Relaxed structures from a DFT study of Ni at the coincidence interface of Rh(111) with β-Si3N4(0001)

They can include metastable forms and reference structures, such as a clean host or a free molecule. Learned potentials proposed many of the starting structures, and made any amorphous part.

A periodic cell (N96NiRh124Si72), relaxed in r2SCAN with the first 67 atoms held:
293
Lattice="13.4368 0 0 -6.7184 11.6366 0 0 0 22.7301" pbc="T T T"
Rh 10.272 2.327 1.402
Rh 6.217 4.758 1.366
Rh -0.51 6.887 1.366
Rh 3.595 9.337 1.402
Rh -5.709 11.634 1.366
Rh -0.433 11.614 1.402
Rh -0.466 2.345 1.535
Rh 4.921 2.306 1.535
Rh 8.904 4.659 1.485
Rh 2.261 6.991 1.535
Rh -1.768 9.264 1.485
Rh 6.298 9.356 1.485
Rh 11.728 0.051 1.618
Rh 7.529 2.377 1.618
Rh 0.896 9.215 1.618
Rh 3.647 0.031 1.661
Rh 8.957 0.002 1.681
Rh 2.267 2.318 1.717
Rh -1.8 4.586 1.661
Rh 0.871 4.637 1.717
Rh 3.578 4.687 1.717
Rh -3.114 6.835 1.651
Rh 4.869 7.025 1.661
Rh 7.474 7.039 1.651
Rh -4.362 9.404 1.651
N 11.208 1.064 20.898
N 2.041 1.397 20.892
N 6.912 1.42 20.898
N 4.489 4.951 20.892
N 0.186 5.294 20.892
N 8.804 5.269 20.897
N -2.246 8.872 20.897
N 6.876 9.138 20.897
N 2.033 9.158 20.898
Si 5.164 1.6 20.961
Si -1.199 2.488 20.961
Si 9.484 3.67 20.998
Si -1.53 5.523 21.014
Si 5.545 6.323 21.014
Si 2.751 7.554 20.961
Si 5.152 9.348 20.998
Si -1.201 10.26 20.998
Si -4.018 11.432 21.014
N -2.229 3.908 21.07
N 4.496 7.736 21.07
N -2.269 11.634 21.07
N 2.239 3.881 22.198
N 8.957 0.002 22.286
Si 10.708 0.246 22.33
Si 7.87 1.396 22.33
Si 1.521 2.25 22.301
N -0.155 2.424 22.279
N 4.697 2.535 22.279
Si 4.01 4.075 22.301
Si 1.185 5.318 22.301
N 2.175 6.682 22.279
N -4.48 7.76 22.282
Si 1.574 10 22.33
N 9.006 2.753 22.417
Si 8.342 6.039 22.371
N 6.59 6.101 22.415
N -1.86 6.539 22.415
Si -2.683 8.087 22.371
Si 7.775 9.152 22.371
N 4.597 10.22 22.417
N -0.169 10.305 22.417
N -4.733 10.638 22.415
Rh 6.284 1.538 3.699
Rh 11.616 1.552 3.69
Rh 2.249 8.558 3.699
Rh 0.88 1.531 3.763
Rh 3.626 1.554 3.826
Rh 8.954 1.564 3.799
Rh -0.472 3.839 3.829
Rh 4.947 3.881 3.767
Rh 7.602 3.891 3.811
Rh 10.295 3.859 3.805
Rh -1.784 6.194 3.793
Rh 0.878 6.228 3.76
Rh 3.558 6.246 3.828
Rh 6.251 6.205 3.801
Rh 8.925 6.186 3.752
Rh -3.11 8.518 3.755
Rh -0.455 8.524 3.809
Rh 4.908 8.55 3.799
Rh 7.604 8.57 3.754
Rh -4.476 10.877 3.793
Rh -1.775 10.87 3.806
Rh 0.881 10.856 3.8
Rh 3.592 10.859 3.804
Rh 6.28 10.864 3.812
Rh 2.238 3.878 3.876
Rh 8.949 7.755 5.89
Rh 2.22 0.788 5.954
Rh 4.95 0.79 5.989
Rh 7.617 0.792 5.959
Rh 10.305 0.764 5.96
Rh 12.969 0.778 5.982
Rh 0.87 3.104 6.013
Rh 3.59 3.084 6.014
Rh 6.275 3.097 5.998
Rh 8.962 3.115 5.997
Rh 11.638 3.074 5.992
Rh -0.433 5.439 5.953
Rh 2.249 5.449 6.01
Rh 4.921 5.413 5.963
Rh 7.599 5.429 5.977
Rh 10.29 5.432 5.966
Rh -1.79 7.752 5.969
Rh 0.898 7.771 5.982
Rh 3.558 7.776 5.991
Rh 6.27 7.76 5.976
Rh -5.825 10.092 5.973
Rh -3.14 10.079 5.97
Rh -0.465 10.089 5.997
Rh 2.219 10.084 5.962
Rh 4.927 10.073 5.998
Rh 0.87 0.006 8.138
Rh 3.548 0.027 8.1
Rh 8.957 0.002 8.142
Rh -1.754 4.666 8.099
Rh 4.918 6.936 8.114
Rh -3.186 7.003 8.135
Rh -0.438 6.996 8.136
Rh -4.49 9.255 8.137
Rh 6.271 0.049 8.159
Rh 2.226 2.324 8.168
Rh 10.336 2.304 8.162
Rh 7.65 2.378 8.202
Rh 3.588 4.646 8.161
Rh 0.897 4.665 8.16
Rh 6.277 4.656 8.167
Rh 8.992 4.671 8.186
Rh 7.624 6.985 8.17
Rh -1.833 9.332 8.182
Rh 0.832 9.32 8.198
Rh 3.541 9.286 8.163
Rh 6.262 9.262 8.188
Rh 4.944 11.578 8.201
Rh -0.43 2.318 8.274
Rh 4.922 2.35 8.275
Rh 2.22 6.969 8.269
Ni 6.341 6.213 10.182
Rh -1.836 6.271 10.187
Rh -4.522 10.794 10.187
Rh 9.001 1.573 10.341
Rh 10.477 3.841 10.296
Rh 2.236 3.879 10.297
Rh 4.826 8.372 10.289
Rh 3.565 10.806 10.338
Rh 0.861 10.904 10.331
Rh -1.849 11.029 10.294
Rh 11.643 1.399 10.365
Rh 6.396 1.639 10.367
Rh 8.981 6.21 10.438
Rh -0.518 8.579 10.445
Rh 2.108 8.604 10.365
Rh 0.94 1.463 10.512
Rh 3.564 1.726 10.52
Rh -0.295 3.819 10.512
Rh 4.986 3.989 10.469
Rh 7.676 3.958 10.472
Rh 3.447 6.108 10.506
Rh 0.795 6.209 10.5
Rh 7.58 8.471 10.456
Rh -3.158 8.558 10.472
Rh 6.269 10.764 10.471
N 2.09 1.366 12.277
Si 9.316 3.678 12.323
N 4.505 5.004 12.253
N 0.143 5.27 12.276
N 8.619 5.259 12.264
Si -1.578 5.555 12.314
Si 5.616 6.351 12.255
N -2.174 8.719 12.288
N 6.97 9.283 12.276
Si 5.256 9.488 12.324
Si -1.131 10.089 12.324
Si -4.016 11.366 12.313
N 11.24 1.212 12.392
N 6.776 1.358 12.387
Si 5.085 1.547 12.37
Si -1.185 2.58 12.368
N 11.08 3.947 12.383
Si 2.839 7.499 12.366
N 4.609 7.825 12.371
N 2.166 9.062 12.389
N -2.236 11.492 12.384
N 2.248 3.881 13.573
N 2.243 11.635 13.615
Si 10.702 0.244 13.677
Si 7.88 1.382 13.676
Si 1.567 2.28 13.673
Si 3.976 4.095 13.658
Si 1.197 5.268 13.671
Si 8.23 6.16 13.693
N 6.514 6.345 13.746
N 8.955 7.752 13.651
Si -2.742 7.924 13.71
Si 7.942 9.179 13.703
Si 1.584 10.006 13.675
N -0.166 2.51 13.77
N 4.641 2.478 13.762
N 8.88 2.825 13.753
N -2.036 6.347 13.782
N 2.262 6.654 13.766
N -0.166 10.146 13.751
N 4.732 10.293 13.753
N -4.479 10.577 13.781
N 2.014 1.419 15.148
N 4.492 4.911 15.135
N 0.226 5.31 15.146
N 8.722 5.295 15.149
N 4.476 7.769 15.144
N 4.493 0 15.15
N 11.202 1.044 15.168
N 6.937 1.417 15.166
Si 5.196 1.615 15.181
Si -1.195 2.454 15.184
Si 9.436 3.685 15.172
N 11.193 3.869 15.153
Si -1.527 5.476 15.192
Si 5.512 6.345 15.168
Si 2.728 7.57 15.182
N -2.232 8.787 15.159
N 2.026 9.175 15.168
N 6.945 9.188 15.156
Si 5.195 9.381 15.173
Si -1.188 10.205 15.172
Si -3.976 11.453 15.191
N 8.96 0 16.59
Si 10.706 0.193 16.597
Si 7.92 1.417 16.597
Si 1.534 2.27 16.592
N -0.218 2.444 16.621
N 4.716 2.469 16.617
N 8.942 2.852 16.622
N 2.243 3.881 16.572
Si 3.993 4.073 16.584
Si 1.201 5.3 16.591
Si 8.248 6.149 16.596
N -2.003 6.342 16.631
N 6.494 6.324 16.616
N 2.228 6.728 16.619
N -4.477 7.758 16.598
Si -2.729 7.948 16.605
Si 7.921 9.177 16.602
Si 1.534 10.028 16.597
N -0.22 10.196 16.623
N 4.719 10.226 16.622
N -4.489 10.61 16.631
N 11.213 1.027 18.045
N 2.003 1.411 18.039
N 6.943 1.44 18.044
N 4.5 4.909 18.033
N 0.221 5.322 18.038
N 8.721 5.291 18.043
N -2.224 8.789 18.048
N 2.002 9.172 18.045
N 6.939 9.196 18.046
N 4.478 0 18.084
Si 5.189 1.611 18.06
Si -1.2 2.462 18.061
Si 9.45 3.689 18.071
N -2.24 3.882 18.085
Si -1.532 5.494 18.084
Si 5.525 6.34 18.075
Si 2.733 7.569 18.061
N 4.483 7.758 18.081
Si 5.188 9.367 18.071
Si -1.199 10.221 18.072
Si -3.99 11.443 18.084
N 8.958 0.002 19.508
Si 10.707 0.184 19.48
Si 7.925 1.425 19.48
Si 1.525 2.269 19.475
N -0.225 2.453 19.494
N 4.709 2.461 19.492
N 8.962 2.846 19.523
N 2.24 3.881 19.487
Si 3.994 4.068 19.472
Si 1.201 5.306 19.475
Si 8.257 6.145 19.489
N 6.507 6.318 19.527
N -2.007 6.358 19.531
N 2.236 6.729 19.493
N -4.479 7.759 19.512
Si -2.732 7.96 19.492
Si 7.91 9.171 19.491
Si 1.523 10.032 19.48
N -0.225 10.22 19.523
N 4.7 10.212 19.522
N -4.502 10.601 19.532

A periodic cell (N96NiRh124Si72, net moment 2.6 μB), relaxed in r2SCAN with the first 67 atoms held:
293
Lattice="13.4368 0 0 -6.7184 11.6366 0 0 0 22.7301" pbc="T T T"
Rh 10.272 2.327 1.402
Rh 6.217 4.758 1.366
Rh -0.51 6.887 1.366
Rh 3.595 9.337 1.402
Rh -5.709 11.634 1.366
Rh -0.433 11.614 1.402
Rh -0.466 2.345 1.535
Rh 4.921 2.306 1.535
Rh 8.904 4.659 1.485
Rh 2.261 6.991 1.535
Rh -1.768 9.264 1.485
Rh 6.298 9.356 1.485
Rh 11.728 0.051 1.618
Rh 7.529 2.377 1.618
Rh 0.896 9.215 1.618
Rh 3.647 0.031 1.661
Rh 8.957 0.002 1.681
Rh 2.267 2.318 1.717
Rh -1.8 4.586 1.661
Rh 0.871 4.637 1.717
Rh 3.578 4.687 1.717
Rh -3.114 6.835 1.651
Rh 4.869 7.025 1.661
Rh 7.474 7.039 1.651
Rh -4.362 9.404 1.651
N 11.208 1.064 20.898
N 2.041 1.397 20.892
N 6.912 1.42 20.898
N 4.489 4.951 20.892
N 0.186 5.294 20.892
N 8.804 5.269 20.897
N -2.246 8.872 20.897
N 6.876 9.138 20.897
N 2.033 9.158 20.898
Si 5.164 1.6 20.961
Si -1.199 2.488 20.961
Si 9.484 3.67 20.998
Si -1.53 5.523 21.014
Si 5.545 6.323 21.014
Si 2.751 7.554 20.961
Si 5.152 9.348 20.998
Si -1.201 10.26 20.998
Si -4.018 11.432 21.014
N -2.229 3.908 21.07
N 4.496 7.736 21.07
N -2.269 11.634 21.07
N 2.239 3.881 22.198
N 8.957 0.002 22.286
Si 10.708 0.246 22.33
Si 7.87 1.396 22.33
Si 1.521 2.25 22.301
N -0.155 2.424 22.279
N 4.697 2.535 22.279
Si 4.01 4.075 22.301
Si 1.185 5.318 22.301
N 2.175 6.682 22.279
N -4.48 7.76 22.282
Si 1.574 10 22.33
N 9.006 2.753 22.417
Si 8.342 6.039 22.371
N 6.59 6.101 22.415
N -1.86 6.539 22.415
Si -2.683 8.087 22.371
Si 7.775 9.152 22.371
N 4.597 10.22 22.417
N -0.169 10.305 22.417
N -4.733 10.638 22.415
Rh 6.285 1.531 3.695
Rh 11.617 1.551 3.689
Rh 8.925 6.183 3.75
Rh -3.103 8.515 3.749
Rh 2.249 8.557 3.693
Rh 7.609 8.572 3.749
Rh 0.884 1.531 3.769
Rh 3.627 1.549 3.83
Rh 8.953 1.563 3.797
Rh -0.469 3.837 3.829
Rh 4.946 3.877 3.766
Rh 7.601 3.886 3.807
Rh 10.296 3.857 3.804
Rh -1.781 6.19 3.791
Rh 0.882 6.224 3.762
Rh 3.558 6.246 3.827
Rh 6.251 6.201 3.793
Rh -0.452 8.52 3.809
Rh 4.909 8.549 3.797
Rh -4.471 10.878 3.796
Rh -1.775 10.868 3.808
Rh 0.881 10.854 3.799
Rh 3.593 10.857 3.802
Rh 6.284 10.865 3.809
Rh 2.239 3.874 3.878
Rh 8.956 7.757 5.882
Rh 2.234 0.775 5.972
Rh 4.938 0.776 6.002
Rh 7.617 0.787 5.958
Rh 10.307 0.764 5.955
Rh 12.972 0.779 5.978
Rh 0.876 3.099 6.019
Rh 3.59 3.073 6.021
Rh 6.273 3.084 5.986
Rh 8.963 3.112 5.993
Rh 11.64 3.075 5.991
Rh -0.43 5.435 5.952
Rh 2.252 5.445 6.012
Rh 4.921 5.406 5.954
Rh 7.602 5.425 5.963
Rh 10.293 5.433 5.964
Rh -1.786 7.752 5.968
Rh 0.902 7.769 5.981
Rh 3.562 7.773 5.989
Rh 6.273 7.763 5.961
Rh -5.819 10.095 5.97
Rh -3.136 10.082 5.974
Rh -0.465 10.085 5.997
Rh 2.22 10.082 5.957
Rh 4.93 10.074 5.992
Rh 0.879 0.007 8.126
Ni 3.555 0.032 8.086
Rh 8.96 -0.001 8.134
Rh 6.272 4.628 8.137
Rh -1.755 4.666 8.098
Rh 4.917 6.943 8.097
Rh -3.177 7.006 8.13
Rh -0.431 6.994 8.136
Rh 7.651 7.009 8.128
Rh -4.48 9.274 8.128
Rh 6.264 0.043 8.156
Rh 2.236 2.308 8.169
Rh 10.335 2.306 8.158
Rh 7.648 2.368 8.19
Rh 3.59 4.641 8.163
Rh 0.899 4.665 8.164
Rh 8.993 4.672 8.179
Rh -1.832 9.346 8.175
Rh 0.832 9.317 8.201
Rh 3.542 9.287 8.158
Rh 6.265 9.271 8.181
Rh 4.941 11.584 8.19
Rh -0.427 2.319 8.27
Rh 4.915 2.326 8.272
Rh 2.227 6.967 8.27
Rh -4.49 10.834 10.15
Rh 6.341 6.205 10.183
Rh -1.827 6.266 10.182
Rh 9.001 1.555 10.325
Rh 10.47 3.843 10.294
Rh 2.243 3.877 10.295
Rh 4.811 8.404 10.295
Rh 3.566 10.811 10.334
Rh 0.864 10.896 10.331
Rh -1.865 11.029 10.261
Rh 11.636 1.406 10.361
Rh 6.396 1.619 10.359
Rh 2.109 8.604 10.364
Rh 6.266 10.783 10.434
Rh 0.929 1.47 10.504
Rh 3.541 1.701 10.51
Rh -0.298 3.829 10.511
Rh 4.981 3.95 10.507
Rh 7.683 3.913 10.453
Rh 3.466 6.097 10.519
Rh 0.806 6.212 10.507
Rh 8.989 6.212 10.458
Rh 7.593 8.506 10.467
Rh -3.159 8.573 10.45
Rh -0.522 8.579 10.462
N 2.071 1.363 12.276
Si 9.307 3.694 12.326
N 4.493 4.999 12.275
N 0.142 5.27 12.276
N 8.637 5.281 12.284
Si -1.581 5.554 12.312
Si 5.602 6.349 12.313
N -2.162 8.723 12.273
N 6.971 9.274 12.286
Si 5.262 9.488 12.323
Si -1.132 10.109 12.309
Si -4.028 11.367 12.302
N 11.236 1.21 12.389
N 6.768 1.36 12.388
Si 5.078 1.561 12.363
Si -1.191 2.579 12.367
N 11.076 3.947 12.381
Si 2.83 7.5 12.369
N 4.599 7.827 12.381
N 2.152 9.06 12.388
N -2.246 11.504 12.363
N 8.957 0.001 13.612
N 2.238 3.878 13.582
Si 10.698 0.244 13.675
Si 7.875 1.386 13.674
Si 1.557 2.277 13.674
Si 3.964 4.092 13.674
Si 1.192 5.267 13.674
Si 8.235 6.17 13.709
N -4.475 7.759 13.658
Si -2.735 7.929 13.702
Si 7.944 9.179 13.709
Si 1.577 10.009 13.672
N -0.173 10.156 13.743
N -0.174 2.51 13.769
N 4.632 2.477 13.767
N 8.873 2.831 13.752
N 6.516 6.347 13.782
N -2.034 6.35 13.779
N 2.257 6.653 13.769
N 4.732 10.294 13.751
N -4.479 10.578 13.776
N 4.49 0.001 15.148
N 2.007 1.417 15.148
N 4.486 4.911 15.148
N 0.222 5.31 15.148
N 11.197 1.044 15.167
N 6.933 1.42 15.167
Si 5.192 1.615 15.182
Si -1.201 2.455 15.184
Si 9.433 3.687 15.174
N 11.19 3.871 15.152
N 8.725 5.298 15.16
Si -1.53 5.478 15.191
Si 5.507 6.345 15.192
Si 2.723 7.571 15.184
N 4.472 7.769 15.152
N -2.23 8.788 15.155
N 2.019 9.176 15.165
N 6.943 9.191 15.16
Si 5.193 9.382 15.173
Si -1.191 10.208 15.168
Si -3.979 11.453 15.188
N 8.957 0.001 16.589
Si 10.703 0.194 16.597
Si 7.917 1.417 16.597
Si 1.529 2.269 16.592
N -0.222 2.444 16.62
N 4.713 2.468 16.619
N 8.94 2.852 16.623
N 2.239 3.88 16.576
Si 3.988 4.071 16.593
Si 1.198 5.299 16.593
Si 8.248 6.15 16.605
N -2.005 6.343 16.63
N 6.493 6.325 16.632
N 2.224 6.729 16.62
N -4.479 7.759 16.601
Si -2.73 7.95 16.602
Si 7.919 9.179 16.604
Si 1.531 10.03 16.596
N -0.222 10.198 16.62
N 4.716 10.227 16.623
N -4.489 10.61 16.629
N 11.211 1.028 18.044
N 2 1.41 18.039
N 6.941 1.44 18.045
N 4.497 4.909 18.039
N 0.218 5.322 18.039
N 8.722 5.291 18.048
N -2.224 8.79 18.046
N 2 9.173 18.044
N 6.937 9.197 18.048
N 4.477 0 18.084
Si 5.188 1.61 18.061
Si -1.202 2.462 18.061
Si 9.449 3.689 18.072
N -2.241 3.883 18.085
Si -1.534 5.495 18.084
Si 5.522 6.34 18.085
Si 2.73 7.57 18.061
N 4.48 7.759 18.085
Si 5.186 9.368 18.072
Si -1.2 10.221 18.07
Si -3.991 11.443 18.083
N 8.957 0.002 19.508
Si 10.706 0.184 19.48
Si 7.924 1.425 19.48
Si 1.523 2.269 19.475
N -0.226 2.453 19.494
N 4.708 2.46 19.493
N 8.961 2.845 19.523
N 2.239 3.881 19.489
Si 3.992 4.067 19.475
Si 1.2 5.306 19.475
Si 8.258 6.146 19.492
N 6.508 6.319 19.532
N -2.007 6.359 19.532
N 2.234 6.729 19.494
N -4.48 7.76 19.513
Si -2.732 7.961 19.491
Si 7.909 9.172 19.492
Si 1.522 10.032 19.48
N -0.226 10.22 19.522
N 4.699 10.213 19.523
N -4.503 10.601 19.531

A periodic cell (N96NiRh124Si72, net moment 2.1 μB), relaxed in r2SCAN with the first 67 atoms held:
293
Lattice="13.4368 0 0 -6.7184 11.6366 0 0 0 22.7301" pbc="T T T"
Rh 10.272 2.327 1.402
Rh 6.217 4.758 1.366
Rh -0.51 6.887 1.366
Rh 3.595 9.337 1.402
Rh -5.709 11.634 1.366
Rh -0.433 11.614 1.402
Rh -0.466 2.345 1.535
Rh 4.921 2.306 1.535
Rh 8.904 4.659 1.485
Rh 2.261 6.991 1.535
Rh -1.768 9.264 1.485
Rh 6.298 9.356 1.485
Rh 11.728 0.051 1.618
Rh 7.529 2.377 1.618
Rh 0.896 9.215 1.618
Rh 3.647 0.031 1.661
Rh 8.957 0.002 1.681
Rh 2.267 2.318 1.717
Rh -1.8 4.586 1.661
Rh 0.871 4.637 1.717
Rh 3.578 4.687 1.717
Rh -3.114 6.835 1.651
Rh 4.869 7.025 1.661
Rh 7.474 7.039 1.651
Rh -4.362 9.404 1.651
N 11.208 1.064 20.898
N 2.041 1.397 20.892
N 6.912 1.42 20.898
N 4.489 4.951 20.892
N 0.186 5.294 20.892
N 8.804 5.269 20.897
N -2.246 8.872 20.897
N 6.876 9.138 20.897
N 2.033 9.158 20.898
Si 5.164 1.6 20.961
Si -1.199 2.488 20.961
Si 9.484 3.67 20.998
Si -1.53 5.523 21.014
Si 5.545 6.323 21.014
Si 2.751 7.554 20.961
Si 5.152 9.348 20.998
Si -1.201 10.26 20.998
Si -4.018 11.432 21.014
N -2.229 3.908 21.07
N 4.496 7.736 21.07
N -2.269 11.634 21.07
N 2.239 3.881 22.198
N 8.957 0.002 22.286
Si 10.708 0.246 22.33
Si 7.87 1.396 22.33
Si 1.521 2.25 22.301
N -0.155 2.424 22.279
N 4.697 2.535 22.279
Si 4.01 4.075 22.301
Si 1.185 5.318 22.301
N 2.175 6.682 22.279
N -4.48 7.76 22.282
Si 1.574 10 22.33
N 9.006 2.753 22.417
Si 8.342 6.039 22.371
N 6.59 6.101 22.415
N -1.86 6.539 22.415
Si -2.683 8.087 22.371
Si 7.775 9.152 22.371
N 4.597 10.22 22.417
N -0.169 10.305 22.417
N -4.733 10.638 22.415
Rh 6.284 1.533 3.692
Rh 11.617 1.552 3.69
Rh 2.248 8.558 3.693
Rh 0.881 1.531 3.762
Rh 3.627 1.554 3.824
Rh 8.954 1.566 3.798
Rh -0.471 3.839 3.828
Rh 4.95 3.881 3.764
Rh 7.604 3.892 3.812
Rh 10.296 3.861 3.807
Rh -1.786 6.193 3.795
Rh 0.88 6.227 3.759
Rh 3.56 6.247 3.826
Rh 6.255 6.205 3.797
Rh 8.924 6.187 3.753
Rh -3.107 8.518 3.75
Rh -0.453 8.521 3.808
Rh 4.907 8.55 3.799
Rh 7.606 8.57 3.752
Rh -4.476 10.876 3.795
Rh -1.775 10.868 3.805
Rh 0.882 10.855 3.798
Rh 3.593 10.859 3.804
Rh 6.282 10.863 3.811
Rh 2.238 3.877 3.875
Rh 8.948 7.757 5.894
Rh 2.221 0.787 5.95
Rh 4.953 0.788 5.983
Rh 7.619 0.792 5.956
Rh 10.306 0.766 5.958
Rh 12.971 0.778 5.978
Rh 0.871 3.104 6.013
Rh 3.591 3.083 6.013
Rh 6.277 3.093 5.984
Rh 8.962 3.118 5.997
Rh 11.638 3.077 5.992
Rh -0.433 5.439 5.952
Rh 2.251 5.448 6.009
Rh 4.923 5.412 5.955
Rh 7.599 5.444 5.989
Rh 10.288 5.435 5.972
Rh -1.788 7.753 5.969
Rh 0.902 7.771 5.977
Rh 3.564 7.776 5.989
Rh 6.276 7.759 5.973
Rh -5.823 10.089 5.978
Rh -3.137 10.077 5.969
Rh -0.463 10.086 5.995
Rh 2.221 10.083 5.958
Rh 4.93 10.072 5.997
Rh 0.872 0.007 8.134
Rh 3.553 0.027 8.095
Rh 8.956 0.001 8.136
Rh 6.272 4.636 8.134
Rh -1.755 4.668 8.101
Rh 4.93 6.943 8.093
Rh -3.202 7.003 8.135
Rh -0.43 6.997 8.133
Ni 7.665 7.011 8.104
Rh -4.5 9.238 8.14
Rh 6.271 0.045 8.156
Rh 2.225 2.322 8.166
Rh 10.336 2.305 8.161
Rh 7.65 2.376 8.194
Rh 3.588 4.646 8.161
Rh 0.899 4.665 8.161
Rh 8.979 4.696 8.186
Rh 6.277 9.246 8.185
Rh -1.832 9.328 8.18
Rh 0.833 9.319 8.196
Rh 3.542 9.287 8.157
Rh 4.946 11.58 8.193
Rh -0.429 2.322 8.272
Rh 4.919 2.344 8.271
Rh 2.225 6.967 8.268
Rh 6.373 6.235 10.152
Rh -1.825 6.266 10.179
Rh -4.514 10.806 10.177
Rh 9.004 1.562 10.328
Rh 10.476 3.841 10.295
Rh 2.24 3.877 10.294
Rh 4.811 8.401 10.289
Rh 3.566 10.812 10.33
Rh 0.864 10.9 10.326
Rh -1.846 11.024 10.292
Rh 11.639 1.403 10.365
Rh 6.4 1.627 10.364
Rh -0.518 8.576 10.447
Rh 2.112 8.605 10.363
Rh 6.269 10.781 10.445
Rh 0.934 1.464 10.51
Rh 3.554 1.711 10.518
Rh -0.296 3.825 10.511
Rh 7.686 3.926 10.457
Rh 4.977 3.955 10.49
Rh 3.458 6.102 10.512
Rh 0.804 6.211 10.505
Rh 8.984 6.219 10.456
Rh 7.6 8.488 10.489
Rh -3.155 8.56 10.464
N 2.084 1.362 12.278
Si 9.312 3.687 12.324
N 4.5 4.996 12.262
N 0.143 5.27 12.275
N 8.628 5.269 12.277
Si -1.58 5.553 12.311
Si 5.609 6.345 12.289
N -2.168 8.716 12.287
N 6.974 9.272 12.283
Si 5.26 9.487 12.319
Si -1.131 10.092 12.325
Si -4.019 11.364 12.311
N 11.239 1.21 12.391
N 6.773 1.361 12.389
Si 5.083 1.552 12.368
Si -1.187 2.579 12.367
N 11.079 3.946 12.383
Si 2.834 7.498 12.368
N 4.604 7.823 12.374
N 2.157 9.059 12.389
N -2.238 11.494 12.382
N 2.243 3.878 13.578
N 2.242 11.635 13.614
Si 10.701 0.242 13.675
Si 7.879 1.383 13.676
Si 1.563 2.277 13.674
Si 3.97 4.092 13.667
Si 1.194 5.267 13.673
Si 8.232 6.162 13.704
N 8.959 7.752 13.659
Si -2.738 7.923 13.71
Si 7.947 9.175 13.711
Si 1.583 10.006 13.675
N 4.735 10.291 13.749
N -0.169 2.508 13.77
N 4.636 2.475 13.766
N 8.878 2.827 13.752
N -2.034 6.346 13.78
N 6.515 6.344 13.768
N 2.26 6.652 13.768
N -0.168 10.149 13.752
N -4.479 10.575 13.782
N 2.011 1.417 15.148
N 4.488 4.909 15.142
N 0.225 5.309 15.147
N 4.475 7.768 15.149
N 4.492 -0.001 15.152
N 11.201 1.042 15.167
N 6.936 1.417 15.167
Si 5.194 1.614 15.183
Si -1.197 2.453 15.184
Si 9.435 3.684 15.174
N 11.192 3.868 15.153
N 8.724 5.294 15.157
Si -1.528 5.475 15.192
Si 5.509 6.344 15.183
Si 2.726 7.569 15.183
N -2.23 8.785 15.16
N 2.024 9.174 15.168
N 6.945 9.188 15.159
Si 5.194 9.38 15.172
Si -1.189 10.205 15.174
Si -3.977 11.452 15.192
N 8.959 0 16.59
Si 10.705 0.192 16.597
Si 7.919 1.416 16.598
Si 1.532 2.268 16.593
N -0.219 2.442 16.621
N 4.715 2.467 16.619
N 8.941 2.85 16.624
N 2.241 3.879 16.575
Si 3.99 4.071 16.589
Si 1.2 5.298 16.592
Si 8.248 6.148 16.602
N -2.004 6.341 16.631
N 6.494 6.323 16.626
N 2.227 6.727 16.62
N -4.478 7.757 16.601
Si -2.729 7.947 16.605
Si 7.92 9.177 16.605
Si 1.534 10.028 16.597
N -0.22 10.196 16.623
N 4.718 10.226 16.622
N -4.489 10.609 16.632
N 11.213 1.026 18.044
N 2.002 1.409 18.039
N 6.942 1.44 18.045
N 4.499 4.908 18.036
N 0.219 5.321 18.039
N 8.722 5.29 18.047
N -2.224 8.789 18.048
N 2.002 9.172 18.045
N 6.938 9.196 18.048
N 4.478 -0.001 18.085
Si 5.189 1.609 18.061
Si -1.201 2.461 18.061
Si 9.45 3.688 18.072
N -2.24 3.881 18.085
Si -1.533 5.493 18.085
Si 5.524 6.339 18.081
Si 2.732 7.569 18.061
N 4.481 7.758 18.084
Si 5.186 9.367 18.072
Si -1.2 10.22 18.072
Si -3.99 11.442 18.085
N 8.958 0.001 19.508
Si 10.707 0.184 19.48
Si 7.925 1.425 19.48
Si 1.524 2.269 19.475
N -0.226 2.452 19.494
N 4.708 2.46 19.493
N 8.962 2.845 19.523
N 2.24 3.881 19.488
Si 3.993 4.067 19.474
Si 1.201 5.305 19.476
Si 8.257 6.145 19.491
N 6.508 6.318 19.53
N -2.007 6.358 19.532
N 2.235 6.729 19.494
N -4.48 7.759 19.513
Si -2.732 7.96 19.492
Si 7.909 9.171 19.492
Si 1.523 10.032 19.48
N -0.225 10.22 19.523
N 4.699 10.212 19.523
N -4.502 10.6 19.532
